Relaxed crystal structures

CrO2F2 (P-421m), relaxed in r2SCAN+rVV10:
{"group": "P-42_1m", "cell": {"a": 4.251, "c": 7.684}, "sites": [["Cr", "2c", 0, 0.5, 0.2464], ["F", "4e", 0.2366, 0.7366, 0.1231], ["O", "4e", 0.2906, 0.7906, 0.635]]}

CrO3 (P3121), relaxed in r2SCAN+rVV10:
{"group": "P3_121", "cell": {"a": 4.722, "c": 8.519}, "sites": [["Cr", "3a", 0.2116, 0, "1/3"], ["O", "3b", 0.0048, 0, "5/6"], ["O", "6c", 0.5604, 0.3098, 0.3305]]}
